Relaxed surfaces of BiInTe (Pnma)

Miller indices refer to the conventional cell with roughly a = 17.3 Å, b = 4.4 Å, c = 5.7 Å. A slab's termination, or an adsorbate's site, needn't be the most stable one. Unless it was free, the lattice is the bulk crystal's, which may come from another functional.

A (001) slab (8 Bi, 8 In and 8 Te atoms), relaxed in r2SCAN+rVV10 with the first 16 atoms held:
24
Lattice="4.4143 0 0 0 17.417 0 0 0 27.7091" pbc="T T F"
In 3.311 2.959 10.538
Bi 1.104 16.856 10.703
Bi 1.104 8.147 11.614
In 3.311 11.667 11.779
Te 1.104 3.028 12.39
Te 3.311 14.389 12.623
In 1.104 5.75 13.234
Bi 3.311 9.27 13.399
Bi 3.311 0.561 14.31
In 1.104 14.458 14.475
Te 3.311 5.68 15.086
Te 1.104 11.737 15.319
In 3.311 2.959 15.93
Bi 1.104 16.856 16.095
Bi 1.104 8.147 17.006
In 3.311 11.667 17.171
Te 3.311 14.835 7.344
Bi 3.311 0.295 8.741
In 1.104 14.435 9.082
Te 1.104 11.725 9.923
Te 1.104 3.017 17.786
In 1.104 5.727 18.628
Bi 3.311 9.004 18.968
Te 3.311 6.127 20.365

A (001) slab (8 Bi, 8 In and 8 Te atoms), relaxed in r2SCAN+rVV10 with the first 19 atoms held:
24
Lattice="4.4143 0 0 0 17.417 0 0 0 27.7091" pbc="T T F"
Te 3.311 14.835 6.094
Bi 3.311 0.295 7.491
In 1.104 14.435 7.832
Te 1.104 11.725 8.673
In 3.311 2.959 9.288
Bi 1.104 16.856 9.453
Bi 1.104 8.147 10.364
In 3.311 11.667 10.529
Te 1.104 3.028 11.14
Te 3.311 14.389 11.373
In 1.104 5.75 11.984
Bi 3.311 9.27 12.149
Bi 3.311 0.561 13.06
In 1.104 14.458 13.225
Te 3.311 5.68 13.836
Te 1.104 11.737 14.069
In 3.311 2.959 14.68
Bi 1.104 16.856 14.845
Bi 1.104 8.147 15.756
In 3.311 11.188 15.895
Te 1.104 2.983 16.517
In 1.104 5.681 17.383
Bi 3.311 8.851 17.783
Te 3.311 5.923 19.135

A (001) slab with O added as an adsorbate (16 Bi, 16 In, 1 O and 16 Te atoms), relaxed in r2SCAN+rVV10 with the first 38 atoms held:
49
Lattice="8.8286 0 0 0 17.417 0 0 0 27.7091" pbc="T T F"
Te 3.311 14.835 6.094
Te 7.725 14.835 6.094
Bi 3.311 0.295 7.491
Bi 7.725 0.295 7.491
In 1.104 14.435 7.832
In 5.518 14.435 7.832
Te 1.104 11.725 8.673
Te 5.518 11.725 8.673
In 3.311 2.959 9.288
In 7.725 2.959 9.288
Bi 1.104 16.856 9.453
Bi 5.518 16.856 9.453
Bi 1.104 8.147 10.364
Bi 5.518 8.147 10.364
In 3.311 11.667 10.529
In 7.725 11.667 10.529
Te 1.104 3.028 11.14
Te 5.518 3.028 11.14
Te 3.311 14.389 11.373
Te 7.725 14.389 11.373
In 1.104 5.75 11.984
In 5.518 5.75 11.984
Bi 3.311 9.27 12.149
Bi 7.725 9.27 12.149
Bi 3.311 0.561 13.06
Bi 7.725 0.561 13.06
In 1.104 14.458 13.225
In 5.518 14.458 13.225
Te 3.311 5.68 13.836
Te 7.725 5.68 13.836
Te 1.104 11.737 14.069
Te 5.518 11.737 14.069
In 3.311 2.959 14.68
In 7.725 2.959 14.68
Bi 1.104 16.856 14.845
Bi 5.518 16.856 14.845
Bi 1.104 8.147 15.756
Bi 5.518 8.147 15.756
In 3.335 11.149 15.681
In 7.954 11.663 16.384
Te 5.522 2.999 16.534
Te 1.089 3.056 16.541
O 8.731 9.483 16.958
In 5.334 5.694 17.344
In 1.162 5.752 17.428
Bi 3.291 9.01 17.647
Bi 7.07 8.955 18.201
Te 7.66 6.215 19.065
Te 3.287 5.841 19.244

A (001) slab with O added as an adsorbate (16 Bi, 16 In, 1 O and 16 Te atoms), relaxed in r2SCAN+rVV10 with the first 38 atoms held:
49
Lattice="8.8286 0 0 0 17.417 0 0 0 27.7091" pbc="T T F"
Te 3.311 14.835 6.094
Te 7.725 14.835 6.094
Bi 3.311 0.295 7.491
Bi 7.725 0.295 7.491
In 1.104 14.435 7.832
In 5.518 14.435 7.832
Te 1.104 11.725 8.673
Te 5.518 11.725 8.673
In 3.311 2.959 9.288
In 7.725 2.959 9.288
Bi 1.104 16.856 9.453
Bi 5.518 16.856 9.453
Bi 1.104 8.147 10.364
Bi 5.518 8.147 10.364
In 3.311 11.667 10.529
In 7.725 11.667 10.529
Te 1.104 3.028 11.14
Te 5.518 3.028 11.14
Te 3.311 14.389 11.373
Te 7.725 14.389 11.373
In 1.104 5.75 11.984
In 5.518 5.75 11.984
Bi 3.311 9.27 12.149
Bi 7.725 9.27 12.149
Bi 3.311 0.561 13.06
Bi 7.725 0.561 13.06
In 1.104 14.458 13.225
In 5.518 14.458 13.225
Te 3.311 5.68 13.836
Te 7.725 5.68 13.836
Te 1.104 11.737 14.069
Te 5.518 11.737 14.069
In 3.311 2.959 14.68
In 7.725 2.959 14.68
Bi 1.104 16.856 14.845
Bi 5.518 16.856 14.845
Bi 1.104 8.147 15.756
Bi 5.518 8.147 15.756
In 7.726 11.634 15.674
In 3.313 11.192 16.093
Te 1.106 3.003 16.501
Te 5.515 3.002 16.5
In 1.016 5.7 17.384
In 5.61 5.7 17.384
O 7.715 11.102 17.552
Bi 7.724 8.942 17.781
Bi 3.311 8.697 17.855
Te 3.313 5.885 19.074
Te 7.728 5.719 19.199

A (001) slab with O added as an adsorbate (16 Bi, 16 In, 1 O and 16 Te atoms), relaxed in r2SCAN+rVV10 with the first 38 atoms held:
49
Lattice="8.8286 0 0 0 17.417 0 0 0 27.7091" pbc="T T F"
Te 3.311 14.835 6.094
Te 7.725 14.835 6.094
Bi 3.311 0.295 7.491
Bi 7.725 0.295 7.491
In 1.104 14.435 7.832
In 5.518 14.435 7.832
Te 1.104 11.725 8.673
Te 5.518 11.725 8.673
In 3.311 2.959 9.288
In 7.725 2.959 9.288
Bi 1.104 16.856 9.453
Bi 5.518 16.856 9.453
Bi 1.104 8.147 10.364
Bi 5.518 8.147 10.364
In 3.311 11.667 10.529
In 7.725 11.667 10.529
Te 1.104 3.028 11.14
Te 5.518 3.028 11.14
Te 3.311 14.389 11.373
Te 7.725 14.389 11.373
In 1.104 5.75 11.984
In 5.518 5.75 11.984
Bi 3.311 9.27 12.149
Bi 7.725 9.27 12.149
Bi 3.311 0.561 13.06
Bi 7.725 0.561 13.06
In 1.104 14.458 13.225
In 5.518 14.458 13.225
Te 3.311 5.68 13.836
Te 7.725 5.68 13.836
Te 1.104 11.737 14.069
Te 5.518 11.737 14.069
In 3.311 2.959 14.68
In 7.725 2.959 14.68
Bi 1.104 16.856 14.845
Bi 5.518 16.856 14.845
Bi 1.104 8.147 15.756
Bi 5.518 8.147 15.756
In 3.311 11.194 15.785
In 7.725 12.931 15.912
Te 1.091 3.041 16.542
Te 5.53 3.041 16.543
In 1.151 5.742 17.391
In 5.465 5.742 17.391
Bi 7.725 9.391 17.363
Bi 3.311 8.98 17.729
Te 7.723 6.147 19.149
O 7.723 8.09 19.066
Te 3.308 5.926 19.176

A (001) slab with O added as an adsorbate (16 Bi, 16 In, 1 O and 16 Te atoms), relaxed in r2SCAN+rVV10 with the first 38 atoms held:
49
Lattice="8.8286 0 0 0 17.417 0 0 0 27.7091" pbc="T T F"
Te 3.311 14.835 6.094
Te 7.725 14.835 6.094
Bi 3.311 0.295 7.491
Bi 7.725 0.295 7.491
In 1.104 14.435 7.832
In 5.518 14.435 7.832
Te 1.104 11.725 8.673
Te 5.518 11.725 8.673
In 3.311 2.959 9.288
In 7.725 2.959 9.288
Bi 1.104 16.856 9.453
Bi 5.518 16.856 9.453
Bi 1.104 8.147 10.364
Bi 5.518 8.147 10.364
In 3.311 11.667 10.529
In 7.725 11.667 10.529
Te 1.104 3.028 11.14
Te 5.518 3.028 11.14
Te 3.311 14.389 11.373
Te 7.725 14.389 11.373
In 1.104 5.75 11.984
In 5.518 5.75 11.984
Bi 3.311 9.27 12.149
Bi 7.725 9.27 12.149
Bi 3.311 0.561 13.06
Bi 7.725 0.561 13.06
In 1.104 14.458 13.225
In 5.518 14.458 13.225
Te 3.311 5.68 13.836
Te 7.725 5.68 13.836
Te 1.104 11.737 14.069
Te 5.518 11.737 14.069
In 3.311 2.959 14.68
In 7.725 2.959 14.68
Bi 1.104 16.856 14.845
Bi 5.518 16.856 14.845
Bi 1.104 8.147 15.756
Bi 5.518 8.147 15.756
O 0.145 12.446 15.63
In 3.319 11.157 15.873
In 7.383 11.288 16.268
Te 1.107 2.999 16.51
Te 5.513 2.981 16.512
In 1.081 5.688 17.384
In 5.525 5.675 17.363
Bi 3.307 8.821 17.794
Bi 7.696 8.781 17.806
Te 7.712 5.797 19.142
Te 3.311 5.934 19.117

A (001) slab with O added as an adsorbate (16 Bi, 16 In, 1 O and 16 Te atoms), relaxed in r2SCAN+rVV10 with the first 38 atoms held:
49
Lattice="8.8286 0 0 0 17.417 0 0 0 27.7091" pbc="T T F"
Te 3.311 14.835 6.094
Te 7.725 14.835 6.094
Bi 3.311 0.295 7.491
Bi 7.725 0.295 7.491
In 1.104 14.435 7.832
In 5.518 14.435 7.832
Te 1.104 11.725 8.673
Te 5.518 11.725 8.673
In 3.311 2.959 9.288
In 7.725 2.959 9.288
Bi 1.104 16.856 9.453
Bi 5.518 16.856 9.453
Bi 1.104 8.147 10.364
Bi 5.518 8.147 10.364
In 3.311 11.667 10.529
In 7.725 11.667 10.529
Te 1.104 3.028 11.14
Te 5.518 3.028 11.14
Te 3.311 14.389 11.373
Te 7.725 14.389 11.373
In 1.104 5.75 11.984
In 5.518 5.75 11.984
Bi 3.311 9.27 12.149
Bi 7.725 9.27 12.149
Bi 3.311 0.561 13.06
Bi 7.725 0.561 13.06
In 1.104 14.458 13.225
In 5.518 14.458 13.225
Te 3.311 5.68 13.836
Te 7.725 5.68 13.836
Te 1.104 11.737 14.069
Te 5.518 11.737 14.069
In 3.311 2.959 14.68
In 7.725 2.959 14.68
Bi 1.104 16.856 14.845
Bi 5.518 16.856 14.845
Bi 1.104 8.147 15.756
Bi 5.518 8.147 15.756
In 7.663 11.701 15.555
Te 1.108 2.986 16.53
Te 5.517 3 16.53
In 1.684 11.534 17.244
In 1.047 5.688 17.314
In 5.601 5.704 17.327
O 8.343 11.191 17.365
Bi 3.332 8.784 17.808
Bi 7.775 8.892 17.794
Te 3.312 6.054 19.044
Te 7.744 5.918 19.141

A (001) slab with S added as an adsorbate (16 Bi, 16 In, 1 S and 16 Te atoms), relaxed in r2SCAN+rVV10 with the first 38 atoms held:
49
Lattice="8.8286 0 0 0 17.417 0 0 0 27.7091" pbc="T T F"
Te 3.311 14.835 6.094
Te 7.725 14.835 6.094
Bi 3.311 0.295 7.491
Bi 7.725 0.295 7.491
In 1.104 14.435 7.832
In 5.518 14.435 7.832
Te 1.104 11.725 8.673
Te 5.518 11.725 8.673
In 3.311 2.959 9.288
In 7.725 2.959 9.288
Bi 1.104 16.856 9.453
Bi 5.518 16.856 9.453
Bi 1.104 8.147 10.364
Bi 5.518 8.147 10.364
In 3.311 11.667 10.529
In 7.725 11.667 10.529
Te 1.104 3.028 11.14
Te 5.518 3.028 11.14
Te 3.311 14.389 11.373
Te 7.725 14.389 11.373
In 1.104 5.75 11.984
In 5.518 5.75 11.984
Bi 3.311 9.27 12.149
Bi 7.725 9.27 12.149
Bi 3.311 0.561 13.06
Bi 7.725 0.561 13.06
In 1.104 14.458 13.225
In 5.518 14.458 13.225
Te 3.311 5.68 13.836
Te 7.725 5.68 13.836
Te 1.104 11.737 14.069
Te 5.518 11.737 14.069
In 3.311 2.959 14.68
In 7.725 2.959 14.68
Bi 1.104 16.856 14.845
Bi 5.518 16.856 14.845
Bi 1.104 8.147 15.756
Bi 5.518 8.147 15.756
In 7.663 11.846 15.608
Te 1.103 2.991 16.523
Te 5.52 2.982 16.523
In 2.064 11.394 16.922
In 1.111 5.679 17.346
In 5.539 5.683 17.313
Bi 3.333 8.736 17.828
Bi 7.764 8.784 17.841
S 8.393 11.72 17.852
Te 3.33 5.896 19.103
Te 7.732 5.908 19.103

A (001) slab with S added as an adsorbate (16 Bi, 16 In, 1 S and 16 Te atoms), relaxed in r2SCAN+rVV10 with the first 38 atoms held:
49
Lattice="8.8286 0 0 0 17.417 0 0 0 27.7091" pbc="T T F"
Te 3.311 14.835 6.094
Te 7.725 14.835 6.094
Bi 3.311 0.295 7.491
Bi 7.725 0.295 7.491
In 1.104 14.435 7.832
In 5.518 14.435 7.832
Te 1.104 11.725 8.673
Te 5.518 11.725 8.673
In 3.311 2.959 9.288
In 7.725 2.959 9.288
Bi 1.104 16.856 9.453
Bi 5.518 16.856 9.453
Bi 1.104 8.147 10.364
Bi 5.518 8.147 10.364
In 3.311 11.667 10.529
In 7.725 11.667 10.529
Te 1.104 3.028 11.14
Te 5.518 3.028 11.14
Te 3.311 14.389 11.373
Te 7.725 14.389 11.373
In 1.104 5.75 11.984
In 5.518 5.75 11.984
Bi 3.311 9.27 12.149
Bi 7.725 9.27 12.149
Bi 3.311 0.561 13.06
Bi 7.725 0.561 13.06
In 1.104 14.458 13.225
In 5.518 14.458 13.225
Te 3.311 5.68 13.836
Te 7.725 5.68 13.836
Te 1.104 11.737 14.069
Te 5.518 11.737 14.069
In 3.311 2.959 14.68
In 7.725 2.959 14.68
Bi 1.104 16.856 14.845
Bi 5.518 16.856 14.845
Bi 1.104 8.147 15.756
Bi 5.518 8.147 15.756
In 7.721 11.661 15.707
In 3.31 11.231 16.084
Te 1.108 2.997 16.505
Te 5.514 2.998 16.505
In 1.041 5.689 17.373
In 5.583 5.69 17.376
Bi 3.31 8.728 17.84
Bi 7.725 8.819 17.825
S 7.713 11.519 18.027
Te 3.311 5.899 19.087
Te 7.727 5.734 19.178
